Relaxed structures: P42/mnm RuO2(100) on I4/mcm TiSb2(110)

8 cells of RuO2(100) on 4 of TiSb2(110), with [011] along [1-1-1]; the film is strained by +3.0% and −4.6% in the plane and +1.5% along its normal. The learned potential PET-MAD placed the film on the substrate, for up to three pairs of terminations. DFT then relaxed up to 6 Å on each side of the interface, with the rest of the substrate held and the rest of the film rigid, and the same atoms of each slab alone.

The interface (96 O, 48 Ru, 48 Sb and 24 Ti atoms), relaxed in r2SCAN+rVV10:
216
Lattice="5.5371 0 0 1.0118 19.7307 0 0 0 40.32" pbc="T T F"
Sb 4.809 0.448 6.756
Sb 2.224 2.032 6.758
Sb 2.294 5.381 6.756
Sb 5.246 6.965 6.758
Sb 5.315 10.313 6.756
Sb 2.73 11.897 6.758
Sb 2.8 15.246 6.756
Sb 5.752 16.83 6.758
Sb 5.043 3.709 8.047
Sb 2.528 8.642 8.047
Sb 5.549 13.575 8.047
Sb 3.034 18.507 8.047
Ti 0.753 1.233 9.133
Ti 2.268 3.698 9.133
Ti 3.775 6.166 9.133
Ti 5.289 8.631 9.133
Ti 1.259 11.098 9.133
Ti 2.774 13.563 9.133
Ti 4.281 16.031 9.133
Ti 5.795 18.496 9.133
Sb 3.525 1.234 9.974
Sb 1.009 6.167 9.974
Sb 4.031 11.099 9.974
Sb 1.515 16.032 9.974
Sb 0.721 2.95 11.461
Sb 3.812 4.449 11.461
Sb 3.742 7.883 11.461
Sb 1.296 9.381 11.461
Sb 1.227 12.816 11.461
Sb 4.318 14.314 11.461
Sb 4.248 17.748 11.461
Sb 1.802 19.247 11.461
Sb 3.524 1.233 12.896
Sb 1.008 6.166 12.896
Sb 4.03 11.098 12.896
Sb 1.514 16.031 12.896
Ti 0.755 1.233 13.822
Ti 2.266 3.7 13.822
Ti 3.777 6.166 13.822
Ti 5.288 8.632 13.822
Ti 1.261 11.098 13.822
Ti 2.772 13.565 13.822
Ti 4.283 16.031 13.822
Ti 5.794 18.497 13.822
Sb 5.062 3.707 14.697
Sb 3.001 18.467 14.692
Sb 2.507 8.65 14.763
Sb 5.554 13.579 14.813
Sb 2.666 15.287 16.016
Sb 2.352 1.892 16.091
Sb 4.881 0.414 16.206
Sb 2.276 5.438 16.176
Sb 5.323 10.402 16.239
Sb 5.697 16.758 16.202
Sb 5.336 7.028 16.273
Sb 2.76 11.821 16.298
Sb 5.103 3.517 17.532
Sb 3.171 18.7 17.577
Sb 2.446 8.663 17.651
Sb 5.339 13.454 17.729
Ti 2.384 3.582 18.392
Ti 2.53 13.864 18.461
Ti 0.919 1.187 18.609
Ti 3.569 6.12 18.79
Ti 1.504 11.202 18.828
Ti 5.559 8.334 19.171
Sb 2.27 16.457 19.244
Ti 5.103 15.886 19.25
Sb 0.64 5.491 19.371
Sb 3.758 1.296 19.459
O 3.174 4.41 19.837
O 2.098 12.686 19.85
O 3.962 7.614 19.853
Sb 4.486 10.895 19.945
O 4.603 17.542 20.141
Ti 6.25 18.791 20.236
O 1.2 0.203 20.377
O 1.215 7.665 20.403
O 4.899 2.658 20.541
O 5.833 14.799 20.492
Ru 2.255 14.346 21.148
Ru 4.613 4.482 21.25
Ru 0.886 9.368 21.288
Ru 4.039 19.315 21.272
Ru 1.057 2.046 21.393
Ru 2.878 6.861 21.398
Ru 6.046 16.652 21.387
O 3.85 13.809 21.993
O 2.599 8.694 22.113
O 5.827 18.594 22.082
O 2.707 1.308 22.208
O 0.802 3.807 22.198
O 4.482 6.205 22.189
O 0.753 10.973 22.282
Ru 4.898 12.254 22.326
O 2.063 15.917 22.349
O 1.125 13.442 22.487
O 3.525 3.743 22.748
O 5.224 8.69 22.71
O 2.922 18.511 22.749
O 5.504 1.285 22.766
O 1.698 6.228 22.775
O 4.831 16.151 22.821
O 3.375 11.182 22.858
Ru 3.837 2.006 23.606
Ru 1.91 4.476 23.62
Ru 5.563 6.943 23.612
Ru 3.613 9.37 23.611
Ru 5.099 14.384 23.602
Ru 3.189 16.813 23.646
Ru 1.724 11.832 23.674
Ru 1.321 19.299 23.664
O 4.145 0.252 24.474
O 2.181 2.719 24.48
O 5.79 5.203 24.497
O 3.873 7.629 24.463
O 1.973 10.092 24.532
O 5.447 12.566 24.457
O 3.495 15.068 24.52
O 1.533 17.541 24.488
O 4.949 2.722 25.022
O 3.014 5.178 25.034
O 1.092 7.664 25.021
O 4.678 10.108 25.04
O 6.246 15.046 24.995
O 4.299 17.526 25.04
O 1.385 0.264 25.055
O 2.738 12.592 25.057
Ru 1.081 2.006 25.898
Ru 4.671 4.468 25.895
Ru 2.736 6.934 25.893
Ru 0.786 9.4 25.9
Ru 4.364 11.861 25.917
Ru 2.397 14.335 25.91
Ru 5.974 16.794 25.884
Ru 4.047 19.271 25.897
O 2.746 1.282 26.761
O 0.796 3.748 26.761
O 4.383 6.215 26.761
O 2.433 8.681 26.761
O 6.021 11.147 26.761
O 4.071 13.614 26.761
O 2.121 16.08 26.761
O 5.708 18.546 26.761
O 5.511 1.285 27.293
O 3.561 3.752 27.293
O 1.611 6.218 27.293
O 5.198 8.684 27.293
O 3.248 11.15 27.293
O 1.298 13.617 27.293
O 4.886 16.083 27.293
O 2.936 18.549 27.293
Ru 3.859 2.002 28.162
Ru 1.909 4.468 28.162
Ru 5.496 6.934 28.162
Ru 3.546 9.401 28.162
Ru 1.596 11.867 28.162
Ru 5.184 14.333 28.162
Ru 3.234 16.8 28.162
Ru 1.284 19.266 28.162
O 4.144 0.253 29.01
O 2.194 2.719 29.01
O 5.781 5.185 29.01
O 3.831 7.652 29.01
O 1.881 10.118 29.01
O 5.469 12.585 29.01
O 3.519 15.051 29.01
O 1.569 17.517 29.01
O 1.377 0.253 29.583
O 4.964 2.719 29.583
O 3.014 5.185 29.583
O 1.064 7.652 29.583
O 4.651 10.118 29.583
O 2.701 12.584 29.583
O 6.288 15.051 29.583
O 4.339 17.517 29.583
Ru 1.097 2.009 30.438
Ru 4.684 4.476 30.438
Ru 2.735 6.942 30.438
Ru 0.785 9.408 30.438
Ru 4.372 11.874 30.438
Ru 2.422 14.341 30.438
Ru 6.009 16.807 30.438
Ru 4.059 19.273 30.438
O 2.77 1.298 31.282
O 0.82 3.765 31.282
O 4.407 6.231 31.282
O 2.458 8.697 31.282
O 6.045 11.164 31.282
O 4.095 13.63 31.282
O 2.145 16.096 31.282
O 5.732 18.563 31.282
O 5.56 1.307 31.881
O 3.61 3.773 31.881
O 1.66 6.24 31.881
O 5.247 8.706 31.881
O 3.297 11.172 31.881
O 1.347 13.639 31.881
O 4.934 16.105 31.881
O 2.984 18.571 31.881
Ru 3.798 1.963 32.711
Ru 1.848 4.429 32.711
Ru 5.435 6.896 32.711
Ru 3.486 9.362 32.711
Ru 1.536 11.828 32.711
Ru 5.123 14.295 32.711
Ru 3.173 16.761 32.711
Ru 1.223 19.227 32.711
O 4.305 0.361 33.607
O 2.355 2.827 33.607
O 0.405 5.294 33.607
O 3.992 7.76 33.607
O 2.042 10.226 33.607
O 5.63 12.693 33.607
O 3.68 15.159 33.607
O 1.73 17.625 33.607

The strained slab of P42/mnm RuO2(100) alone (96 O and 48 Ru atoms), relaxed in r2SCAN+rVV10:
144
Lattice="5.5371 0 0 1.0118 19.7307 0 0 0 26.88" pbc="T T F"
O 1.517 0.403 6.847
O 5.104 2.869 6.847
O 3.154 5.336 6.847
O 1.204 7.802 6.847
O 4.791 10.268 6.846
O 2.841 12.734 6.847
O 0.891 15.201 6.847
O 4.478 17.667 6.847
Ru 0.988 1.978 7.764
Ru 4.575 4.445 7.764
Ru 2.625 6.911 7.764
Ru 0.675 9.377 7.764
Ru 4.263 11.844 7.764
Ru 2.313 14.31 7.764
Ru 5.9 16.776 7.764
Ru 3.95 19.243 7.764
O 2.761 1.313 8.598
O 0.811 3.78 8.598
O 4.398 6.246 8.598
O 2.448 8.713 8.598
O 6.035 11.179 8.598
O 4.085 13.645 8.598
O 2.135 16.111 8.598
O 5.723 18.578 8.598
O 5.493 1.317 9.198
O 3.543 3.784 9.198
O 1.593 6.25 9.198
O 5.181 8.716 9.198
O 3.231 11.183 9.198
O 1.281 13.649 9.198
O 4.868 16.115 9.198
O 2.918 18.582 9.198
Ru 3.825 2.029 10.036
Ru 1.875 4.496 10.036
Ru 5.463 6.962 10.036
Ru 3.513 9.428 10.036
Ru 1.563 11.895 10.036
Ru 5.15 14.361 10.036
Ru 3.2 16.827 10.036
Ru 1.25 19.294 10.036
O 4.097 0.269 10.886
O 2.147 2.735 10.886
O 5.734 5.201 10.886
O 3.784 7.667 10.886
O 1.834 10.134 10.886
O 5.421 12.6 10.886
O 3.471 15.066 10.886
O 1.521 17.533 10.886
O 1.327 0.267 11.459
O 4.914 2.733 11.459
O 2.964 5.199 11.459
O 1.014 7.666 11.459
O 4.602 10.132 11.459
O 2.652 12.598 11.459
O 6.239 15.065 11.459
O 4.289 17.531 11.459
Ru 1.04 2.016 12.312
Ru 4.627 4.482 12.312
Ru 2.677 6.949 12.312
Ru 0.727 9.415 12.312
Ru 4.314 11.882 12.312
Ru 2.364 14.348 12.312
Ru 5.951 16.814 12.312
Ru 4.001 19.28 12.312
O 2.705 1.299 13.171
O 0.755 3.765 13.171
O 4.343 6.232 13.171
O 2.393 8.698 13.171
O 5.98 11.165 13.171
O 4.03 13.631 13.171
O 2.08 16.097 13.171
O 5.667 18.564 13.171
O 5.47 1.302 13.704
O 3.52 3.769 13.704
O 1.57 6.235 13.704
O 5.158 8.701 13.704
O 3.208 11.168 13.704
O 1.258 13.634 13.704
O 4.845 16.1 13.704
O 2.895 18.567 13.704
Ru 3.818 2.019 14.572
Ru 1.868 4.485 14.572
Ru 5.455 6.952 14.572
Ru 3.506 9.418 14.572
Ru 1.556 11.884 14.572
Ru 5.143 14.351 14.572
Ru 3.193 16.817 14.572
Ru 1.243 19.283 14.572
O 4.103 0.27 15.421
O 2.154 2.736 15.421
O 5.741 5.203 15.421
O 3.791 7.669 15.421
O 1.841 10.135 15.421
O 5.428 12.602 15.421
O 3.478 15.068 15.421
O 1.528 17.534 15.421
O 1.336 0.27 15.994
O 4.923 2.736 15.994
O 2.973 5.203 15.994
O 1.023 7.669 15.994
O 4.611 10.135 15.994
O 2.661 12.602 15.994
O 6.248 15.068 15.994
O 4.298 17.534 15.994
Ru 1.057 2.026 16.848
Ru 4.644 4.493 16.848
Ru 2.694 6.959 16.848
Ru 0.744 9.425 16.848
Ru 4.331 11.892 16.848
Ru 2.381 14.358 16.848
Ru 5.968 16.824 16.848
Ru 4.018 19.291 16.848
O 2.73 1.315 17.693
O 0.78 3.782 17.693
O 4.367 6.248 17.693
O 2.417 8.714 17.693
O 6.004 11.181 17.693
O 4.054 13.647 17.693
O 2.104 16.113 17.693
O 5.691 18.58 17.693
O 5.519 1.324 18.291
O 3.569 3.791 18.291
O 1.619 6.257 18.291
O 5.206 8.723 18.291
O 3.256 11.19 18.291
O 1.307 13.656 18.291
O 4.894 16.122 18.291
O 2.944 18.588 18.291
Ru 3.757 1.98 19.121
Ru 1.807 4.447 19.121
Ru 5.395 6.913 19.121
Ru 3.445 9.379 19.121
Ru 1.495 11.846 19.121
Ru 5.082 14.312 19.121
Ru 3.132 16.778 19.121
Ru 1.182 19.245 19.121
O 4.264 0.378 20.017
O 2.314 2.845 20.017
O 0.364 5.311 20.017
O 3.952 7.777 20.017
O 2.002 10.244 20.017
O 5.589 12.71 20.017
O 3.639 15.176 20.017
O 1.689 17.643 20.017
